Relaxed structures from a DFT study of MoOCl4 adsorbed on bare Co(0001)

They can include metastable forms and reference structures, such as a clean host or a free molecule. Learned potentials proposed many of the starting structures, and made any amorphous part.

A slab (4 Cl, 64 Co, 1 Mo and 1 O atoms, net moment 113.7 μB), relaxed in r2SCAN+rVV10 with the first 32 atoms held:
70
Lattice="9.8533 0 0 -4.9267 8.5332 0 0 0 27" pbc="T T F"
Co 0 1.422 5
Co 2.463 1.422 5
Co 4.927 1.422 5
Co 7.39 1.422 5
Co -1.232 3.555 5
Co 1.232 3.555 5
Co 3.695 3.555 5
Co 6.158 3.555 5
Co -2.463 5.689 5
Co 0 5.689 5
Co 2.463 5.689 5
Co 4.927 5.689 5
Co -3.695 7.822 5
Co -1.232 7.822 5
Co 1.232 7.822 5
Co 3.695 7.822 5
Co 1.232 0.711 7.001
Co 3.695 0.711 7.001
Co 6.158 0.711 7.001
Co 8.622 0.711 7.001
Co 0 2.844 7.001
Co 2.463 2.844 7.001
Co 4.927 2.844 7.001
Co 7.39 2.844 7.001
Co -1.232 4.978 7.001
Co 1.232 4.978 7.001
Co 3.695 4.978 7.001
Co 6.158 4.978 7.001
Co -2.463 7.111 7.001
Co 0 7.111 7.001
Co 2.463 7.111 7.001
Co 4.927 7.111 7.001
Co 2.427 1.403 9.05
Co 7.359 1.451 9.037
Co 3.688 3.589 9.007
Co -2.483 5.701 9.036
Co 4.9 5.709 9.04
Co -0.02 1.455 9.088
Co 4.871 1.452 9.082
Co -1.26 3.566 9.113
Co 1.177 3.58 9.056
Co 6.129 3.562 9.078
Co -0.041 5.696 9.057
Co 2.433 5.703 9.099
Co -3.736 7.848 9.05
Co -1.252 7.848 9.057
Co 1.213 7.837 9.053
Co 3.651 7.843 9.055
Co 2.451 2.862 10.847
Co 6.121 0.735 10.946
Co 6.14 5.013 10.941
Co -2.498 7.103 10.935
Co 8.6 0.713 10.953
Co 7.331 2.818 11.035
Co -1.286 5.009 11.023
Co 1.184 5.042 11.033
Co 3.713 5.026 11.016
Co -0.033 7.133 10.953
Co 4.894 7.137 10.957
Co 1.184 0.695 11.06
Co 3.667 0.679 11.076
Co 4.915 2.833 11.07
Co 2.423 7.142 11.06
Co 0.037 2.851 11.17
O 3.567 3.626 12.359
Cl -1.349 3.58 12.916
Cl 2.326 0.977 13.106
Mo 1.812 3.44 13.155
Cl 1.53 5.9 13.182
Cl 1.338 3.229 15.402

A slab (4 Cl, 64 Co, 1 Mo and 1 O atoms, net moment 113.8 μB), relaxed in r2SCAN+rVV10 with the first 32 atoms held:
70
Lattice="9.8533 0 0 -4.9267 8.5332 0 0 0 27" pbc="T T F"
Co 0 1.422 5
Co 2.463 1.422 5
Co 4.927 1.422 5
Co 7.39 1.422 5
Co -1.232 3.555 5
Co 1.232 3.555 5
Co 3.695 3.555 5
Co 6.158 3.555 5
Co -2.463 5.689 5
Co 0 5.689 5
Co 2.463 5.689 5
Co 4.927 5.689 5
Co -3.695 7.822 5
Co -1.232 7.822 5
Co 1.232 7.822 5
Co 3.695 7.822 5
Co 1.232 0.711 7.001
Co 3.695 0.711 7.001
Co 6.158 0.711 7.001
Co 8.622 0.711 7.001
Co 0 2.844 7.001
Co 2.463 2.844 7.001
Co 4.927 2.844 7.001
Co 7.39 2.844 7.001
Co -1.232 4.978 7.001
Co 1.232 4.978 7.001
Co 3.695 4.978 7.001
Co 6.158 4.978 7.001
Co -2.463 7.111 7.001
Co 0 7.111 7.001
Co 2.463 7.111 7.001
Co 4.927 7.111 7.001
Co -1.266 3.562 9.05
Co 1.2 3.575 9.041
Co 3.64 3.585 9.009
Co 6.162 3.585 9.049
Co -0.033 5.717 9.034
Co 3.653 7.834 9.039
Co -0.026 1.428 9.053
Co 2.437 1.442 9.098
Co 4.905 1.413 9.056
Co 7.342 1.441 9.091
Co -2.506 5.712 9.057
Co 2.442 5.712 9.078
Co 4.9 5.682 9.081
Co -1.248 7.836 9.058
Co 1.208 7.846 9.114
Co -3.729 7.853 9.053
Co 4.892 2.866 10.849
Co -1.234 4.997 10.935
Co 1.185 4.988 10.941
Co 4.899 7.113 10.946
Co 3.637 0.684 11.036
Co 8.606 0.734 10.953
Co -0.034 2.85 10.955
Co 2.384 2.882 11.019
Co -2.495 7.116 10.954
Co -0.027 7.093 11.021
Co 2.493 7.117 11.04
Co 1.199 0.709 11.053
Co 7.404 2.857 11.064
Co 3.683 5.017 11.065
Co 6.174 5.011 11.073
Co 6.11 0.783 11.175
O 3.679 3.453 12.356
Cl 1.238 7.734 12.912
Cl 6.593 3.723 13.104
Cl 2.747 0.556 13.19
Mo 4.723 2.035 13.163
Cl 5.173 1.723 15.402

A slab (4 Cl, 64 Co, 1 Mo and 1 O atoms, net moment 114.4 μB), relaxed in r2SCAN+rVV10 with the first 32 atoms held:
70
Lattice="9.8533 0 0 -4.9267 8.5332 0 0 0 27" pbc="T T F"
Co 0 1.422 5
Co 2.463 1.422 5
Co 4.927 1.422 5
Co 7.39 1.422 5
Co -1.232 3.555 5
Co 1.232 3.555 5
Co 3.695 3.555 5
Co 6.158 3.555 5
Co -2.463 5.689 5
Co 0 5.689 5
Co 2.463 5.689 5
Co 4.927 5.689 5
Co -3.695 7.822 5
Co -1.232 7.822 5
Co 1.232 7.822 5
Co 3.695 7.822 5
Co 1.232 0.711 7.001
Co 3.695 0.711 7.001
Co 6.158 0.711 7.001
Co 8.622 0.711 7.001
Co 0 2.844 7.001
Co 2.463 2.844 7.001
Co 4.927 2.844 7.001
Co 7.39 2.844 7.001
Co -1.232 4.978 7.001
Co 1.232 4.978 7.001
Co 3.695 4.978 7.001
Co 6.158 4.978 7.001
Co -2.463 7.111 7.001
Co 0 7.111 7.001
Co 2.463 7.111 7.001
Co 4.927 7.111 7.001
Co 6.131 3.569 9.043
Co 4.89 5.705 9.05
Co -3.715 7.819 9.039
Co 1.197 7.844 9.024
Co 3.667 7.857 9.049
Co -0.046 1.447 9.064
Co 2.438 1.445 9.059
Co 4.877 1.449 9.074
Co 7.369 1.436 9.056
Co -1.252 3.566 9.073
Co 1.191 3.567 9.103
Co 3.694 3.594 9.054
Co -2.481 5.715 9.056
Co -0.021 5.71 9.063
Co 2.435 5.688 9.065
Co -1.272 7.849 9.101
Co 1.182 0.678 10.936
Co 6.135 0.724 10.947
Co 2.485 2.885 10.947
Co 7.331 2.86 10.949
Co 6.159 5.01 10.947
Co 2.437 7.12 10.942
Co 4.882 7.092 10.933
Co 4.947 2.835 11.046
Co -1.268 4.998 10.975
Co 0.009 7.143 10.952
Co 3.665 0.712 11.09
Co 8.559 0.7 11.073
Co 1.185 5.016 11.05
Co 3.671 5.022 11.054
Co -2.508 7.137 11.082
Co -0.052 2.901 11.152
O 0.04 1.279 12.424
Cl 3.839 3.595 12.992
Mo 1.65 2.082 13.093
Cl 0.371 4.225 13.191
Cl -2.005 8.44 13.167
Cl 1.898 2.146 15.389

A slab (4 Cl, 64 Co, 1 Mo and 1 O atoms, net moment 115.5 μB), relaxed in r2SCAN+rVV10 with the first 32 atoms held:
70
Lattice="9.8533 0 0 -4.9267 8.5332 0 0 0 27" pbc="T T F"
Co 0 1.422 5
Co 2.463 1.422 5
Co 4.927 1.422 5
Co 7.39 1.422 5
Co -1.232 3.555 5
Co 1.232 3.555 5
Co 3.695 3.555 5
Co 6.158 3.555 5
Co -2.463 5.689 5
Co 0 5.689 5
Co 2.463 5.689 5
Co 4.927 5.689 5
Co -3.695 7.822 5
Co -1.232 7.822 5
Co 1.232 7.822 5
Co 3.695 7.822 5
Co 1.232 0.711 7.001
Co 3.695 0.711 7.001
Co 6.158 0.711 7.001
Co 8.622 0.711 7.001
Co 0 2.844 7.001
Co 2.463 2.844 7.001
Co 4.927 2.844 7.001
Co 7.39 2.844 7.001
Co -1.232 4.978 7.001
Co 1.232 4.978 7.001
Co 3.695 4.978 7.001
Co 6.158 4.978 7.001
Co -2.463 7.111 7.001
Co 0 7.111 7.001
Co 2.463 7.111 7.001
Co 4.927 7.111 7.001
Co 4.887 1.446 9.025
Co 7.361 1.445 9.047
Co -1.251 3.57 9.043
Co 3.651 3.574 9.044
Co -0.041 5.7 9.031
Co 2.442 5.723 9.046
Co -0.047 1.422 9.108
Co 2.418 1.442 9.084
Co 1.202 3.568 9.064
Co 6.125 3.594 9.057
Co -2.507 5.709 9.098
Co 4.91 5.712 9.054
Co -3.724 7.849 9.064
Co -1.287 7.835 9.053
Co 1.2 7.835 9.06
Co 3.651 7.851 9.107
Co 6.101 0.741 10.938
Co 7.361 2.868 10.937
Co 1.205 5.005 10.922
Co 3.707 4.984 10.944
Co -0.05 7.14 10.931
Co 3.689 0.717 10.953
Co -0.01 2.869 11.017
Co 2.462 2.865 11.026
Co 4.9 2.869 10.952
Co -1.21 4.961 10.986
Co 4.882 7.128 11.028
Co 1.208 0.711 11.079
Co 8.514 0.767 11.072
Co 6.114 4.98 11.089
Co 2.365 7.066 11.093
Co -2.508 7.156 11.07
Cl 1.277 2.256 12.88
Cl -2.285 5.623 12.856
O 8.482 0.771 13.082
Mo 3.938 7.62 13.114
Cl 1.922 6.438 13.357
Cl 5.189 6.787 14.814

A slab (4 Cl, 64 Co, 1 Mo and 1 O atoms, net moment 115.2 μB), relaxed in r2SCAN+rVV10 with the first 32 atoms held:
70
Lattice="9.8533 0 0 -4.9267 8.5332 0 0 0 27" pbc="T T F"
Co 0 1.422 5
Co 2.463 1.422 5
Co 4.927 1.422 5
Co 7.39 1.422 5
Co -1.232 3.555 5
Co 1.232 3.555 5
Co 3.695 3.555 5
Co 6.158 3.555 5
Co -2.463 5.689 5
Co 0 5.689 5
Co 2.463 5.689 5
Co 4.927 5.689 5
Co -3.695 7.822 5
Co -1.232 7.822 5
Co 1.232 7.822 5
Co 3.695 7.822 5
Co 1.232 0.711 7.001
Co 3.695 0.711 7.001
Co 6.158 0.711 7.001
Co 8.622 0.711 7.001
Co 0 2.844 7.001
Co 2.463 2.844 7.001
Co 4.927 2.844 7.001
Co 7.39 2.844 7.001
Co -1.232 4.978 7.001
Co 1.232 4.978 7.001
Co 3.695 4.978 7.001
Co 6.158 4.978 7.001
Co -2.463 7.111 7.001
Co 0 7.111 7.001
Co 2.463 7.111 7.001
Co 4.927 7.111 7.001
Co 7.365 1.444 9.028
Co -2.457 5.692 9.035
Co 4.86 5.703 9.008
Co -3.728 7.838 9.046
Co -1.255 7.843 9.03
Co 3.654 7.827 9.044
Co -0.02 1.436 9.062
Co 2.428 1.435 9.075
Co 4.891 1.466 9.06
Co -1.262 3.579 9.1
Co 1.209 3.57 9.076
Co 3.669 3.572 9.088
Co 6.121 3.566 9.087
Co -0.039 5.682 9.097
Co 2.425 5.7 9.09
Co 1.204 7.832 9.052
Co 3.697 0.713 10.95
Co 6.13 0.696 10.937
Co 8.585 0.696 10.926
Co 6.12 5.115 10.904
Co 1.202 0.716 11.047
Co -0.018 2.841 11.01
Co 2.471 2.83 11.022
Co 7.387 2.784 11.029
Co 1.183 4.988 11.015
Co -0.048 7.136 10.958
Co 4.914 7.148 10.952
Co -2.487 7.157 10.952
Co 2.44 7.153 11.035
Co 4.92 2.846 11.144
Co 3.727 4.955 11.067
Co -1.289 4.979 11.177
O 6.208 2.679 12.698
Cl 1.221 2.143 12.879
Cl 2.4 5.726 12.852
Mo 6.561 4.429 12.964
Cl -1.117 5.091 13.548
Cl 5.446 5.62 14.55

A slab (4 Cl, 64 Co, 1 Mo and 1 O atoms, net moment 103 μB), relaxed in rev-vdW-DF2 with the first 32 atoms held:
70
Lattice="9.8918 0 0 -4.9459 8.5665 0 0 0 27.1053" pbc="T T F"
Co 0 1.428 5.019
Co 2.473 1.428 5.019
Co 4.946 1.428 5.019
Co 7.419 1.428 5.019
Co -1.237 3.569 5.019
Co 1.237 3.569 5.019
Co 3.709 3.569 5.019
Co 6.182 3.569 5.019
Co -2.473 5.711 5.019
Co 0 5.711 5.019
Co 2.473 5.711 5.019
Co 4.946 5.711 5.019
Co -3.709 7.853 5.019
Co -1.237 7.853 5.019
Co 1.237 7.853 5.019
Co 3.709 7.853 5.019
Co 1.237 0.714 7.028
Co 3.709 0.714 7.028
Co 6.182 0.714 7.028
Co 8.656 0.714 7.028
Co 0 2.855 7.028
Co 2.473 2.855 7.028
Co 4.946 2.855 7.028
Co 7.419 2.855 7.028
Co -1.237 4.997 7.028
Co 1.237 4.997 7.028
Co 3.709 4.997 7.028
Co 6.182 4.997 7.028
Co -2.473 7.139 7.028
Co 0 7.139 7.028
Co 2.473 7.139 7.028
Co 4.946 7.139 7.028
Co 3.746 3.582 9.031
Co -3.695 7.83 9.033
Co 1.241 7.851 9.048
Co -0.011 1.433 9.064
Co 2.484 1.428 9.071
Co 4.936 1.429 9.085
Co 7.428 1.419 9.073
Co -1.23 3.564 9.072
Co 1.23 3.564 9.081
Co 6.189 3.561 9.058
Co -2.462 5.717 9.074
Co 0.014 5.706 9.067
Co 2.48 5.693 9.076
Co 4.946 5.705 9.057
Co -1.242 7.858 9.086
Co 3.713 7.862 9.066
Co 1.196 0.642 10.954
Co 6.189 0.705 10.988
Co 4.978 2.837 11.05
Co 2.517 2.909 10.959
Co 7.393 2.857 10.982
Co -1.248 5 10.998
Co 3.718 5.014 11.049
Co 6.203 5.005 10.981
Co 2.47 7.136 10.987
Co 4.93 7.099 10.962
Co 0.021 7.151 10.975
Co 3.69 0.701 11.095
Co 8.611 0.688 11.09
Co -0.023 2.871 11.109
Co 1.221 5.013 11.055
Co -2.481 7.137 11.068
O 0.106 1.296 12.445
Mo 1.756 2.046 13.008
Cl 3.971 3.628 13
Cl -1.98 8.421 13.148
Cl 0.516 4.233 13.165
Cl 2.044 2.147 15.314

A slab (4 Cl, 64 Co, 1 Mo and 1 O atoms, net moment 104.2 μB), relaxed in vdW-DF2 with the first 32 atoms held:
70
Lattice="10.2031 0 0 -5.1016 8.8362 0 0 0 27.9585" pbc="T T F"
Co 0 1.472 5.178
Co 2.55 1.472 5.178
Co 5.102 1.472 5.178
Co 7.652 1.472 5.178
Co -1.276 3.681 5.178
Co 1.276 3.681 5.178
Co 3.826 3.681 5.178
Co 6.377 3.681 5.178
Co -2.55 5.891 5.178
Co 0 5.891 5.178
Co 2.55 5.891 5.178
Co 5.102 5.891 5.178
Co -3.826 8.1 5.178
Co -1.276 8.1 5.178
Co 1.276 8.1 5.178
Co 3.826 8.1 5.178
Co 1.276 0.736 7.249
Co 3.826 0.736 7.249
Co 6.377 0.736 7.249
Co 8.928 0.736 7.249
Co 0 2.945 7.249
Co 2.55 2.945 7.249
Co 5.102 2.945 7.249
Co 7.652 2.945 7.249
Co -1.276 5.155 7.249
Co 1.276 5.155 7.249
Co 3.826 5.155 7.249
Co 6.377 5.155 7.249
Co -2.55 7.363 7.249
Co 0 7.363 7.249
Co 2.55 7.363 7.249
Co 5.102 7.363 7.249
Co -1.273 3.676 9.34
Co 3.86 3.692 9.342
Co -2.541 5.886 9.342
Co 5.097 5.884 9.349
Co -3.82 8.091 9.339
Co 1.284 8.095 9.329
Co 0.004 1.464 9.369
Co 2.564 1.463 9.371
Co 5.095 1.476 9.373
Co 7.669 1.462 9.36
Co 1.283 3.682 9.37
Co 6.378 3.667 9.351
Co 0.017 5.878 9.352
Co 2.557 5.866 9.373
Co -1.27 8.106 9.351
Co 3.833 8.106 9.359
Co 6.387 0.729 11.331
Co 7.624 2.945 11.319
Co 2.585 2.959 11.316
Co -1.294 5.149 11.335
Co 6.399 5.16 11.319
Co -2.557 7.341 11.333
Co 5.094 7.329 11.316
Co 0.025 7.37 11.301
Co 2.556 7.365 11.33
Co 1.269 0.686 11.373
Co 3.832 0.685 11.426
Co 8.883 0.705 11.442
Co 5.132 2.929 11.418
Co -0.041 2.952 11.37
Co 1.238 5.174 11.428
Co 3.831 5.18 11.417
O 0.148 1.547 12.873
Cl 4.203 3.902 13.509
Mo 1.685 2.442 13.591
Cl 3.159 0.375 13.729
Cl 0.61 4.743 13.726
Cl 1.923 2.584 15.931

The free adsorbate (4 Cl, 1 Mo and 1 O atoms), relaxed in rev-vdW-DF2:
6
pbc="F F F"
Mo -0.076 -0.005 -0.062
O -1.367 -0.097 -1.11
Cl -0.685 -1.344 1.703
Cl -0.579 1.778 1.297
Cl 1.299 -1.727 -0.711
Cl 1.408 1.395 -1.116

The free adsorbate (4 Cl, 1 Mo and 1 O atoms), relaxed in vdW-DF2:
6
pbc="F F F"
Mo -0.082 -0.005 -0.067
O -1.388 -0.099 -1.128
Cl -0.683 -1.365 1.742
Cl -0.604 1.813 1.314
Cl 1.312 -1.764 -0.736
Cl 1.444 1.42 -1.124

A slab (4 Cl, 64 Co, 1 Mo and 1 O atoms, net moment 103 μB), relaxed in rev-vdW-DF2 with the first 32 atoms held:
70
Lattice="9.8918 0 0 -4.9459 8.5665 0 0 0 27.1053" pbc="T T F"
Co 0 1.428 5.019
Co 2.473 1.428 5.019
Co 4.946 1.428 5.019
Co 7.419 1.428 5.019
Co -1.237 3.569 5.019
Co 1.237 3.569 5.019
Co 3.709 3.569 5.019
Co 6.182 3.569 5.019
Co -2.473 5.711 5.019
Co 0 5.711 5.019
Co 2.473 5.711 5.019
Co 4.946 5.711 5.019
Co -3.709 7.853 5.019
Co -1.237 7.853 5.019
Co 1.237 7.853 5.019
Co 3.709 7.853 5.019
Co 1.237 0.714 7.028
Co 3.709 0.714 7.028
Co 6.182 0.714 7.028
Co 8.656 0.714 7.028
Co 0 2.855 7.028
Co 2.473 2.855 7.028
Co 4.946 2.855 7.028
Co 7.419 2.855 7.028
Co -1.237 4.997 7.028
Co 1.237 4.997 7.028
Co 3.709 4.997 7.028
Co 6.182 4.997 7.028
Co -2.473 7.139 7.028
Co 0 7.139 7.028
Co 2.473 7.139 7.028
Co 4.946 7.139 7.028
Co 7.425 1.425 9.043
Co -2.44 5.702 9.048
Co 4.917 5.709 9.013
Co -1.231 7.854 9.046
Co 0.011 1.427 9.064
Co 2.472 1.428 9.072
Co 4.951 1.444 9.068
Co -1.234 3.571 9.103
Co 1.242 3.566 9.073
Co 3.72 3.566 9.084
Co 6.18 3.563 9.074
Co -0.01 5.689 9.08
Co 2.47 5.705 9.081
Co 1.241 7.84 9.064
Co 3.704 7.846 9.058
Co -3.706 7.854 9.05
Co 6.171 5.117 10.929
Co 1.241 0.693 11.043
Co 3.736 0.71 10.979
Co 6.181 0.674 10.977
Co 8.652 0.697 10.965
Co 0.008 2.841 11.025
Co 2.514 2.834 11.03
Co 7.439 2.79 11.038
Co 1.231 5.005 11.008
Co -0.024 7.15 10.982
Co -2.457 7.174 10.986
Co 2.479 7.169 11.048
Co 4.961 7.162 10.976
Co 4.975 2.853 11.116
Co 3.746 4.997 11.051
Co -1.263 4.998 11.176
O 6.244 2.711 12.695
Cl 1.26 2.115 12.873
Mo 6.665 4.464 12.949
Cl 2.441 5.744 12.861
Cl -1.032 5.093 13.51
Cl 5.548 5.655 14.546

A slab (4 Cl, 64 Co, 1 Mo and 1 O atoms, net moment 105.3 μB), relaxed in vdW-DF2 with the first 32 atoms held:
70
Lattice="10.2031 0 0 -5.1016 8.8362 0 0 0 27.9585" pbc="T T F"
Co 0 1.472 5.178
Co 2.55 1.472 5.178
Co 5.102 1.472 5.178
Co 7.652 1.472 5.178
Co -1.276 3.681 5.178
Co 1.276 3.681 5.178
Co 3.826 3.681 5.178
Co 6.377 3.681 5.178
Co -2.55 5.891 5.178
Co 0 5.891 5.178
Co 2.55 5.891 5.178
Co 5.102 5.891 5.178
Co -3.826 8.1 5.178
Co -1.276 8.1 5.178
Co 1.276 8.1 5.178
Co 3.826 8.1 5.178
Co 1.276 0.736 7.249
Co 3.826 0.736 7.249
Co 6.377 0.736 7.249
Co 8.928 0.736 7.249
Co 0 2.945 7.249
Co 2.55 2.945 7.249
Co 5.102 2.945 7.249
Co 7.652 2.945 7.249
Co -1.276 5.155 7.249
Co 1.276 5.155 7.249
Co 3.826 5.155 7.249
Co 6.377 5.155 7.249
Co -2.55 7.363 7.249
Co 0 7.363 7.249
Co 2.55 7.363 7.249
Co 5.102 7.363 7.249
Co 5.108 1.488 9.35
Co 7.66 1.469 9.323
Co 5.082 5.875 9.309
Co -3.82 8.097 9.331
Co -1.269 8.095 9.321
Co 1.285 8.075 9.344
Co 3.821 8.083 9.341
Co 0.017 1.464 9.352
Co 2.55 1.465 9.366
Co -1.271 3.677 9.397
Co 1.285 3.673 9.365
Co 3.839 3.672 9.38
Co 6.378 3.677 9.385
Co -2.521 5.866 9.35
Co -0.008 5.857 9.372
Co 2.552 5.878 9.374
Co 3.864 0.723 11.313
Co 6.375 0.677 11.3
Co 8.915 0.711 11.296
Co 6.362 5.29 11.342
Co -2.532 7.401 11.32
Co -0.033 7.372 11.31
Co 5.122 7.391 11.306
Co 1.276 0.703 11.401
Co 0.006 2.925 11.366
Co 2.6 2.911 11.379
Co 7.675 2.861 11.384
Co 3.87 5.139 11.397
Co 1.258 5.156 11.351
Co 2.56 7.397 11.402
Co 5.125 2.925 11.467
Co -1.3 5.148 11.517
O 6.454 2.834 13.155
Cl 1.297 2.174 13.326
Cl 2.48 5.927 13.304
Mo 6.86 4.588 13.431
Cl -1.128 5.208 14.06
Cl 5.628 5.735 15.026
